Relaxed surfaces of Fe5Ni7 (P4/mmm)

Miller indices refer to the conventional cell with roughly a = 3.5 Å, c = 10.6 Å. A slab's termination, or an adsorbate's site, needn't be the most stable one. Unless it was free, the lattice is the bulk crystal's, which may come from another functional.

A (113) slab with H added as an adsorbate (20 Fe, 1 H and 28 Ni atoms, net moment 75.5 μB), relaxed in RPBE with the first 24 atoms held:
49
Lattice="5.0736 0 0 2.5368 13.2285 0 0 0 20.3878" pbc="T T F"
Fe 2.537 2.986 5.835
Fe 5.074 3 5.845
Fe 5.074 7.409 5.84
Ni 1.255 0.777 5.887
Ni 3.818 0.777 5.887
Ni 1.27 5.197 5.857
Ni 3.803 5.197 5.857
Fe 2.537 7.404 5.851
Ni 3.787 9.605 5.877
Ni 6.36 9.605 5.877
Ni 2.537 11.784 5.877
Fe 5.074 11.812 5.898
Fe 2.537 1.464 7.909
Fe 5.074 1.468 7.936
Ni 1.271 3.669 7.888
Ni 3.802 3.669 7.888
Fe 2.537 5.881 7.901
Fe 5.074 5.879 7.884
Ni 3.805 8.105 7.901
Ni 6.342 8.105 7.901
Fe 2.537 10.307 7.888
Ni 5.074 10.3 7.902
Ni 3.805 12.488 7.925
Ni 6.342 12.488 7.925
Fe 2.534 0.043 9.993
Fe 5.072 0.043 10.01
Ni 1.269 2.25 9.99
Ni 3.801 2.265 10.011
Fe 2.535 4.456 9.986
Fe 5.073 4.451 9.96
Ni 3.803 6.664 9.966
Ni 6.34 6.664 9.964
Fe 5.071 8.845 9.999
Ni 2.535 8.854 9.986
Ni 6.338 11.047 9.983
Ni 3.801 11.051 9.987
Ni 3.801 0.714 12.03
Ni 3.817 5.148 12.002
Ni 1.254 5.174 11.999
Fe 2.534 7.348 11.994
Ni 5.068 7.376 12.012
Ni 6.321 9.549 12.008
Ni 3.82 9.551 12.011
Fe 2.537 11.744 12.049
Fe 5.067 11.748 12.034
Ni 1.269 0.726 12.069
Fe 2.522 2.95 12.073
Fe 5.078 2.935 12.065
H 1.264 2.133 13.076

A (113) slab with H added as an adsorbate (20 Fe, 1 H and 28 Ni atoms, net moment 75.4 μB), relaxed in RPBE with the first 24 atoms held:
49
Lattice="5.0736 0 0 2.5368 13.2285 0 0 0 20.3878" pbc="T T F"
Fe 2.537 2.986 5.835
Fe 5.074 3 5.845
Fe 5.074 7.409 5.84
Ni 1.255 0.777 5.887
Ni 3.818 0.777 5.887
Ni 1.27 5.197 5.857
Ni 3.803 5.197 5.857
Fe 2.537 7.404 5.851
Ni 3.787 9.605 5.877
Ni 6.36 9.605 5.877
Ni 2.537 11.784 5.877
Fe 5.074 11.812 5.898
Fe 2.537 1.464 7.909
Fe 5.074 1.468 7.936
Ni 1.271 3.669 7.888
Ni 3.802 3.669 7.888
Fe 2.537 5.881 7.901
Fe 5.074 5.879 7.884
Ni 3.805 8.105 7.901
Ni 6.342 8.105 7.901
Fe 2.537 10.307 7.888
Ni 5.074 10.3 7.902
Ni 3.805 12.488 7.925
Ni 6.342 12.488 7.925
Fe 2.533 0.04 9.985
Fe 5.068 0.043 10
Ni 1.267 2.243 10.017
Ni 3.798 2.257 10
Fe 2.532 4.46 9.981
Fe 5.07 4.457 9.954
Ni 3.802 6.667 9.964
Ni 6.338 6.665 9.963
Fe 5.07 8.848 10
Ni 2.531 8.853 9.985
Ni 3.8 11.045 9.984
Ni 6.336 11.055 10.002
Ni 3.796 0.738 12.018
Fe 5.065 2.937 12.045
Ni 1.249 5.153 12.005
Ni 3.814 5.155 12.004
Fe 2.532 7.341 11.994
Ni 5.072 7.369 12.01
Ni 3.815 9.536 12.005
Ni 6.317 9.55 12.011
Ni 1.264 0.743 12.067
Fe 2.532 2.954 12.058
Fe 2.528 11.742 12.065
Fe 5.066 11.743 12.058
H 3.798 12.581 13.05

A (113) slab with H added as an adsorbate (20 Fe, 1 H and 28 Ni atoms, net moment 75.4 μB), relaxed in RPBE with the first 24 atoms held:
49
Lattice="5.0736 0 0 2.5368 13.2285 0 0 0 20.3878" pbc="T T F"
Fe 2.537 2.986 5.835
Fe 5.074 3 5.845
Fe 5.074 7.409 5.84
Ni 1.255 0.777 5.887
Ni 3.818 0.777 5.887
Ni 1.27 5.197 5.857
Ni 3.803 5.197 5.857
Fe 2.537 7.404 5.851
Ni 3.787 9.605 5.877
Ni 6.36 9.605 5.877
Ni 2.537 11.784 5.877
Fe 5.074 11.812 5.898
Fe 2.537 1.464 7.909
Fe 5.074 1.468 7.936
Ni 1.271 3.669 7.888
Ni 3.802 3.669 7.888
Fe 2.537 5.881 7.901
Fe 5.074 5.879 7.884
Ni 3.805 8.105 7.901
Ni 6.342 8.105 7.901
Fe 2.537 10.307 7.888
Ni 5.074 10.3 7.902
Ni 3.805 12.488 7.925
Ni 6.342 12.488 7.925
Fe 2.537 0.034 10.001
Fe 5.074 0.044 10.007
Ni 1.272 2.255 10.002
Ni 3.802 2.255 10.002
Fe 2.537 4.457 9.978
Fe 5.074 4.455 9.953
Ni 3.805 6.664 9.964
Ni 6.343 6.664 9.964
Fe 5.074 8.844 9.993
Ni 2.537 8.853 10.012
Ni 3.805 11.047 9.982
Ni 6.343 11.047 9.982
Ni 1.271 0.733 12.033
Ni 3.803 0.733 12.033
Ni 1.256 5.141 12.002
Ni 3.817 5.141 12.002
Fe 2.537 7.327 11.992
Ni 5.074 7.351 12.001
Ni 3.816 9.545 12.039
Ni 6.331 9.545 12.039
Fe 2.537 11.76 12.034
Fe 2.537 2.935 12.06
Fe 5.074 2.923 12.05
Fe 5.074 11.764 12.056
H 5.074 10.169 13.007

A (113) slab (20 Fe and 28 Ni atoms, net moment 75.8 μB), relaxed in RPBE with the first 24 atoms held:
48
Lattice="5.0736 0 0 2.5368 13.2285 0 0 0 20.3878" pbc="T T F"
Fe 2.537 2.986 5.835
Fe 5.074 3 5.845
Fe 5.074 7.409 5.84
Ni 1.255 0.777 5.887
Ni 3.818 0.777 5.887
Ni 1.27 5.197 5.857
Ni 3.803 5.197 5.857
Fe 2.537 7.404 5.851
Ni 3.787 9.605 5.877
Ni 6.36 9.605 5.877
Ni 2.537 11.784 5.877
Fe 5.074 11.812 5.898
Fe 2.537 1.464 7.909
Fe 5.074 1.468 7.936
Ni 1.271 3.669 7.888
Ni 3.802 3.669 7.888
Fe 2.537 5.881 7.901
Fe 5.074 5.879 7.884
Ni 3.805 8.105 7.901
Ni 6.342 8.105 7.901
Fe 2.537 10.307 7.888
Ni 5.074 10.3 7.902
Ni 3.805 12.488 7.925
Ni 6.342 12.488 7.925
Fe 2.533 0.042 9.989
Fe 5.07 0.044 10.006
Ni 1.267 2.256 10.003
Ni 3.799 2.256 10.003
Fe 2.533 4.459 9.981
Fe 5.07 4.455 9.954
Ni 3.802 6.664 9.965
Ni 6.338 6.665 9.965
Fe 5.07 8.845 10
Ni 2.533 8.851 9.988
Ni 3.802 11.046 9.988
Ni 6.338 11.047 9.988
Ni 1.266 0.725 12.033
Ni 3.798 0.725 12.033
Fe 5.068 2.921 12.049
Ni 1.25 5.146 12.004
Ni 3.814 5.146 12.004
Fe 2.533 7.339 11.995
Ni 5.069 7.367 12.012
Ni 3.819 9.545 12.011
Ni 6.32 9.545 12.011
Fe 5.069 11.745 12.041
Fe 2.532 2.935 12.06
Fe 2.532 11.741 12.055
